Relaxed structures: amorphous La39Al33Ti19Y9 oxide

A learned potential made each cell by melting and quenching, and DFT then relaxed it at 0 K.

A cell of the glass, with its volume free (Al13La15O62Ti7Y4), relaxed in r2SCAN+rVV10:
101
Lattice="11.1248 0 0 0 11.1248 0 0 0 11.1248" pbc="T T T"
Al 3.566 3.015 0.014
Ti 1.319 5.274 0.098
O 10.074 0.314 0.183
Ti 10.39 2.48 0.246
O 7.694 10.323 0.183
Al 4.083 5.657 0.421
O 2.544 6.744 0.727
O 1.849 10.872 0.661
O 2.799 4.302 0.937
O 5.053 9.006 1.107
La 5.7 0.363 1.22
O 3.681 1.795 1.317
O 10.611 8.767 1.289
O 9.352 2.922 1.704
La 9.141 5.213 1.712
O 0.907 2.276 1.754
O 5.147 5.808 1.782
Al 2.154 1.039 1.872
Y 8.986 10.03 1.911
O 6.483 2.512 2.031
O 0.48 5.119 1.996
O 7.793 8.093 2.158
La 0.975 7.382 2.631
Al 0.966 3.668 2.904
O 7.27 0.019 2.997
La 4.804 3.75 3.095
La 5.037 7.608 3.142
O 2.891 8.613 3.224
O 2.27 0.318 3.479
O 9.871 6.699 3.543
La 8.049 2.271 3.655
O 2.467 3.88 3.811
O 7.127 6.068 3.76
Ti 8.271 7.438 3.976
O 10.172 0.637 4.115
O 10.847 3.447 4.16
O 8.849 9.414 4.245
Al 2.181 9.834 4.187
Al 7.283 10.294 4.52
O 4.454 1.587 4.608
O 4.399 5.672 4.749
O 1.489 6.388 4.697
O 0.574 9.319 4.716
O 6.38 3.383 4.826
O 6.204 8.976 4.827
Al 10.899 1.95 5.049
Al 2.722 5.17 5.029
Al 10.231 10.23 4.968
Ti 2.978 1.004 5.37
O 8.734 4.231 5.588
O 1.332 1.742 5.748
La 10.65 5.827 5.745
O 2.966 10.235 5.747
O 7.496 0.388 5.758
O 8.427 7.104 5.835
Y 6.663 5.38 5.924
Y 5.699 2.095 6.498
O 9.946 1.881 6.567
O 2.377 4.689 6.69
O 9.881 10.32 6.697
La 4.932 8.958 6.933
Al 8.686 0.679 7.106
O 3.478 1.604 7.094
Ti 8.98 3.532 7.181
O 5.683 6.901 7.166
La 1.113 9.055 7.441
O 7.7 2.219 7.625
O 5.52 3.996 7.584
O 10.63 4.284 7.717
O 10.639 7.303 7.653
La 8.525 8.534 7.721
O 5.389 0.179 7.794
La 1.461 2.956 7.966
O 8.128 4.926 8.121
La 3.992 5.657 8.248
O 3.063 8.133 8.169
O 8.262 10.976 8.678
Ti 3.693 0.641 8.793
O 2.073 10.931 8.836
O 6.44 9.039 8.917
Al 6.339 10.796 9.227
Y 9.843 5.704 9.337
O 3.315 2.179 9.637
O 1.987 4.831 9.604
La 6.876 3.58 9.731
O 0.254 9.43 9.708
O 9.025 7.874 9.916
O 0.61 1.77 10.006
O 4.601 10.735 10.078
O 6.658 1.18 10.231
O 9.006 2.308 10.159
Al 8.457 0.589 10.338
O 4.679 6.832 10.304
Ti 0.693 0.019 10.427
O 4.794 4.19 10.629
Al 10.523 8.298 10.741
La 3.323 8.754 10.691
O 0.143 6.722 10.798
O 10.752 4.218 10.861
O 8.07 5.468 10.892
La 6.826 7.771 11.045

A cell of the glass, with its volume free (Al12La15O61Ti8Y3), relaxed in r2SCAN+rVV10:
99
Lattice="11.1548 0 0 0 11.1548 0 0 0 11.1548" pbc="T T T"
Al 4.536 8.222 0.038
O 5.709 0.987 0.054
O 10.44 6.725 0.184
La 9.73 1.625 0.436
O 3.088 9.215 0.374
Al 4.157 10.842 0.384
O 5.553 9.617 0.519
La 5.438 5.215 0.638
Y 0.738 8.704 0.576
La 2.757 2.647 0.684
O 7.457 7.193 0.824
O 8.265 10.832 0.87
O 4.424 7.244 1.532
La 0.125 5.117 1.59
O 3.794 0.664 1.817
O 0.549 2.488 1.783
O 8.081 2.517 1.838
O 3.692 4.334 1.913
O 1.553 7.028 1.953
O 10.126 8.693 2.144
Ti 9.12 10.174 2.328
La 6.411 0.841 2.353
Ti 2.956 8.25 2.484
O 1.684 9.564 2.596
O 10.019 0.529 2.706
O 9.354 4.686 2.803
La 6.38 8.035 2.76
Al 7.755 3.818 3.075
O 6.737 5.381 3.085
Al 0.089 1.631 3.287
O 6.144 2.905 3.413
O 4.325 9.256 3.351
O 7.685 9.962 3.449
Y 3.051 11.135 3.785
La 2.928 5.2 4.006
O 0.4 5.533 4.041
La 0.205 7.952 4.141
O 4.979 6.918 4.282
O 2.573 7.64 4.271
O 1.063 0.651 4.361
O 5.101 0.685 4.448
Al 10.098 4.425 4.391
O 3.126 2.505 4.483
O 10.903 2.876 4.471
Al 6.02 5.607 4.707
Ti 4.961 2.528 4.759
O 8.314 3.701 4.883
Al 4.15 8.391 5.09
O 4.795 4.502 5.31
O 9.185 8.4 5.27
O 5.917 8.997 5.535
Ti 7.688 9.435 5.695
O 3.265 9.964 5.783
Y 1.303 2.178 5.913
O 7.608 0.046 6.049
O 9.965 5.213 6.097
O 7.082 6.022 6.08
O 1.894 4.344 6.215
Al 8.236 4.743 6.277
O 5.488 2.345 6.509
O 0.667 7.138 6.516
Al 0.561 5.397 6.616
O 3.878 7.552 6.676
La 5.118 0.027 6.828
La 8.514 1.701 7.258
O 2.895 1.718 7.531
O 10.844 2.447 7.465
La 9.548 7.508 7.526
O 7.674 8.873 7.504
La 3.966 3.902 7.616
La 2.076 8.726 7.589
O 10.697 9.354 7.687
O 8.008 3.959 7.797
La 5.7 7.487 7.9
O 0.326 5.061 8.407
O 3.044 5.805 8.626
O 1.163 10.828 8.589
O 6.608 1.282 8.746
O 5.11 9.619 8.678
Al 11.078 3.381 8.922
Ti 2.082 1.091 9.057
O 9.262 0.454 9.192
Ti 10.481 10.289 9.272
O 8.331 6.141 9.437
Al 8.229 4.37 9.491
Ti 1.596 5.951 9.588
O 1.278 7.766 9.708
O 1.073 2.404 9.868
O 4.387 3.252 9.937
O 9.205 8.839 9.915
La 7.045 10.374 9.893
Al 5.886 2.293 10.03
O 9.707 3.556 10.012
O 5.15 6.981 10.15
O 3.219 0.588 10.321
O 6.925 3.708 10.429
Ti 8.82 7.269 10.837
O 1.684 4.834 10.976
O 11.092 10.611 10.982

A cell of the glass, with its volume free (Al13La15O62Ti7Y4), relaxed in r2SCAN+rVV10:
101
Lattice="11.1072 0 0 0 11.1072 0 0 0 11.1072" pbc="T T T"
Al 2.403 8.633 0.021
La 7.972 9.843 0.274
La 8.115 3.641 0.363
O 5.743 10.904 0.404
O 1.715 5.833 0.465
O 5.842 2.842 0.814
O 4.682 5.35 0.768
Al 10.661 7.03 0.847
O 0.605 1.203 1.149
O 9.113 7.848 1.07
O 0.746 8.378 1.098
O 6.471 7.856 1.185
O 7.972 1.258 1.251
Al 3.208 6.188 1.295
O 3.407 7.919 1.342
Al 2.162 0.355 1.355
Al 6.197 1.169 1.379
O 3.2 1.65 1.829
La 1.498 3.669 1.902
O 10.756 5.906 2.181
O 9.691 3.334 2.269
O 7.964 5.475 2.281
Ti 7.873 7.418 2.439
Y 9.808 1.188 2.547
La 5.066 9.193 2.649
O 7.479 9.574 2.701
O 3.043 5.409 2.849
Ti 0.749 9.164 2.759
O 2.139 10.341 2.766
O 5.467 0.592 2.874
La 5.602 4.955 3.024
O 10.316 10.093 3.098
Ti 9.734 4.847 3.249
Al 4.029 1.666 3.396
O 6.217 7.198 3.658
O 5.282 2.901 3.947
O 8.994 7.884 3.865
Al 8.713 9.733 3.93
O 2.658 2.863 4.013
O 0.311 4.268 4.138
O 1.078 8.099 4.146
O 8.561 0.608 4.197
O 0.235 1.475 4.255
O 3.817 8.125 4.615
Y 2.506 6.346 4.753
O 8.886 4.887 4.907
O 4.018 0.708 4.951
La 6.399 0.602 5.136
Ti 1.159 2.772 5.136
O 4.803 5.583 5.322
Ti 5.55 7.467 5.405
O 5.961 9.372 5.4
La 2.618 10.081 5.636
O 8.831 9.803 5.728
La 10.409 7.972 5.816
Y 10.07 0.622 5.907
La 4.208 3.196 5.968
Al 10.106 4.636 6.11
O 2.354 4.53 6.329
O 0.172 5.902 6.254
O 10.681 2.991 6.446
O 7.081 7.012 6.391
O 2.086 1.848 6.486
O 0.352 10.115 6.482
O 6.469 2.705 6.686
O 2.002 7.443 6.783
Al 1.556 5.692 7.382
O 4.834 7.723 7.509
La 7.342 9.08 7.478
O 8.835 1.176 7.587
La 6.854 4.972 7.557
O 9.282 5.023 7.727
O 6.259 0.224 7.791
O 2.821 9.805 7.948
Al 7.181 1.715 7.987
Ti 3.203 7.901 8.229
O 9.673 8.015 8.172
Y 9.87 2.951 8.544
La 2.18 2.777 8.682
O 0.713 4.705 8.72
O 2.705 6.074 8.78
La 0.38 9.83 8.834
Al 9.38 6.442 8.957
O 0.511 1.281 9.123
O 7.686 2.955 9.165
O 5.252 4.65 9.327
O 4.344 2.076 9.384
O 7.749 6.13 9.517
La 4.657 10.709 9.505
O 6.665 9.116 9.636
O 1.399 7.958 9.751
Al 1.232 6.058 9.906
O 3.862 8.431 9.977
O 10.521 6.286 10.33
La 5.687 6.966 10.329
Ti 4.584 3.525 10.603
O 10.032 10.732 10.558
Al 10.844 1.156 10.71
O 10.067 2.728 10.714
O 2.777 3.534 10.874
O 2.397 10.43 11.056

A cell of the glass, with its volume free (Al13La16O62Ti7Y3), relaxed in r2SCAN+rVV10:
101
Lattice="11.1831 0 0 0 11.1831 0 0 0 11.1831" pbc="T T T"
Y 3.056 10.411 0.162
O 11.167 8.277 0.328
O 2.205 6.344 0.355
O 10.006 4.958 0.453
O 5.292 7.318 0.532
Ti 0.171 0.773 0.637
O 2.425 2.862 0.749
Al 5.86 1.001 0.942
O 10.078 10.675 0.928
O 5.319 2.675 0.959
Al 9.638 8.945 0.994
La 5.576 4.941 1.181
Al 1.332 7.594 1.184
La 8.787 2.917 1.307
La 0.82 4.433 1.413
O 4.513 0.054 1.591
O 7.501 0.808 1.573
O 2.726 8.618 1.569
O 1.523 11.173 1.647
O 11.036 2.184 1.809
Al 4.185 7.568 1.902
O 3.884 5.894 2.487
O 9.279 8.094 2.506
O 0.715 6.787 2.614
La 3.417 2.167 2.722
O 7.207 4.224 2.697
Al 10.223 6.698 3.18
O 9.798 5.005 3.276
O 4.896 8.21 3.35
O 9.016 2.442 3.594
O 1.644 3.723 3.579
La 0.951 10.093 3.567
O 9.814 10.495 3.813
O 5.748 1.333 3.866
Y 7.961 0.608 3.975
O 2.23 0.818 4.094
Ti 8.248 4.205 4.126
La 4.791 10.335 4.216
Al 9.05 8.982 4.296
O 7.286 9.221 4.412
La 2.817 5.459 4.524
La 11.078 2.387 4.633
O 4.411 3.563 4.712
O 10.237 7.662 4.692
O 7.657 5.767 4.924
Y 6.158 7.322 4.926
O 2.67 9.709 5.226
Ti 5.385 2.273 5.442
O 7.357 2.983 5.533
Al 2.371 0.229 5.841
O 0.556 0.277 5.762
O 4.064 0.944 5.913
O 10.228 4.052 5.99
O 4.433 6.537 5.991
O 1.472 6.702 5.976
O 6.926 0.202 6.091
O 9.314 1.062 6.126
Al 11.147 7.537 6.173
O 9.047 9.467 6.186
O 5.241 9.32 6.377
Ti 7.15 9.491 6.721
Al 7.733 1.694 6.813
Ti 10.292 10.741 6.768
O 7.159 7.633 6.973
O 0.348 9.032 7.002
La 8.341 5.405 7.154
O 3.057 4.533 7.267
La 2.808 8.504 7.333
O 5.926 2.141 7.37
O 10.294 6.641 7.395
Ti 4.513 5.524 7.498
La 0.645 4.728 7.595
O 2.384 11.116 7.626
O 6.153 4.932 7.993
La 4.849 0.079 8.128
O 0.405 2.158 8.23
O 8.329 1.96 8.477
O 6.992 9.891 8.51
O 10.01 10.612 8.552
Al 1.706 1.079 8.79
O 4.118 6.819 8.765
O 1.456 7 8.935
Al 9.989 2.441 8.965
O 9.762 4.208 8.953
La 10.375 8.216 9.138
O 3.25 1.897 9.293
La 6.008 3.05 9.482
O 8.46 6.586 9.46
O 3.945 9.581 9.508
La 6.374 7.843 9.685
O 1.646 4.407 9.812
Ti 2.663 5.994 9.847
O 4.175 4.529 10.217
La 8.321 11.168 10.239
O 1.286 0.283 10.305
O 6.05 0.752 10.349
Al 2.922 3.263 10.33
Al 8.965 5.123 10.272
O 9.997 1.755 10.594
O 7.489 4.289 10.811
O 8.475 8.907 10.857

A cell of the glass, with its volume free (Al13La15O62Ti7Y4), relaxed in r2SCAN+rVV10:
101
Lattice="11.2429 0 0 0 11.2429 0 0 0 11.2429" pbc="T T T"
O 10.434 2.045 0.039
Ti 8.907 2.899 0.048
O 9.097 4.771 0.044
Y 5.828 2.234 0.314
O 1.806 6.812 0.281
O 6.136 0.053 0.649
Ti 7.169 9.862 0.631
Y 10.374 9.316 0.847
O 3.02 3.798 1.227
O 4.578 7.087 1.31
Al 2.3 10.569 1.341
O 8.307 7.669 1.516
O 2.221 1.083 1.552
O 7.867 2.613 1.567
O 6.702 5.294 1.73
O 0.24 4.841 1.925
Ti 1.169 6.372 1.971
O 8.598 10.15 1.993
O 3.648 9.773 2.138
O 0.741 10.163 2.079
O 4.861 2.263 2.296
Al 3.106 2.376 2.292
La 9.022 5.593 2.322
O 11.051 7.453 2.504
Al 4.609 8.356 2.521
O 6.238 9.119 2.483
La 4.71 5.069 2.648
Al 7.918 8.753 2.889
La 5.468 0.121 3.326
Ti 8.373 2.416 3.342
O 10.166 2.559 3.265
O 2.398 6.153 3.308
La 0.425 0.668 3.63
O 2.138 2.724 3.732
O 7.755 4.001 3.909
O 7.574 0.989 4.105
O 4.326 7.678 4.117
O 3.711 0.824 4.523
La 0.488 4.279 4.484
O 8.303 8.586 4.554
O 9.501 5.79 4.723
O 4.58 3.7 4.941
La 10.657 7.984 4.942
Al 2.801 7.061 4.964
O 10.596 10.414 5.167
Ti 3.269 2.442 5.397
Al 8.082 4.932 5.379
O 1.19 6.315 5.47
O 5.561 10.242 5.457
O 1.495 0.578 5.731
O 6.551 5.75 5.733
O 10.229 1.69 5.846
La 8.186 10.775 5.91
O 2.362 8.603 5.985
Al 5.029 4.931 6.116
O 2.068 3.562 6.165
O 3.789 6.174 6.207
La 5.646 8.101 6.308
Y 3.408 10.705 6.32
O 8.373 3.661 6.563
Ti 11.236 0.294 6.764
O 10.979 4.373 6.877
O 3.706 1.578 7.123
Ti 10.035 2.965 7.226
O 11.027 8.012 7.238
Al 1.405 8.629 7.525
La 1.786 5.325 7.56
O 7.302 9.117 7.554
O 5.106 4.226 7.692
O 9.866 10.553 7.68
O 7.596 0.797 7.859
O 4.389 9.495 8.046
O 1.477 10.345 8.007
O 11.059 1.6 8.17
La 6.958 2.931 8.312
La 9.232 8.412 8.677
Al 3.448 2.049 8.81
O 1.822 7.543 8.895
La 6.056 10.647 9.021
O 9.325 3.408 9.073
O 8.446 6.215 9.079
O 3.057 3.791 9.29
Al 4.603 4.687 9.314
Y 9.523 0.593 9.484
O 4.991 1.597 9.546
O 4.701 6.385 9.508
Al 9.648 5.084 9.605
O 0.195 5.285 9.642
O 2.099 1.361 9.699
Al 1.44 10.965 9.71
Al 0.72 6.908 10.158
O 5.912 4.115 10.345
O 7.746 1.826 10.373
O 11.1 10.644 10.391
La 3.724 8.159 10.508
O 8.402 10.085 10.479
O 10.543 7.762 10.572
O 6.118 8.772 10.764
O 2.455 10.118 10.882
La 6.768 6.386 10.988
La 1.312 3.223 11.06
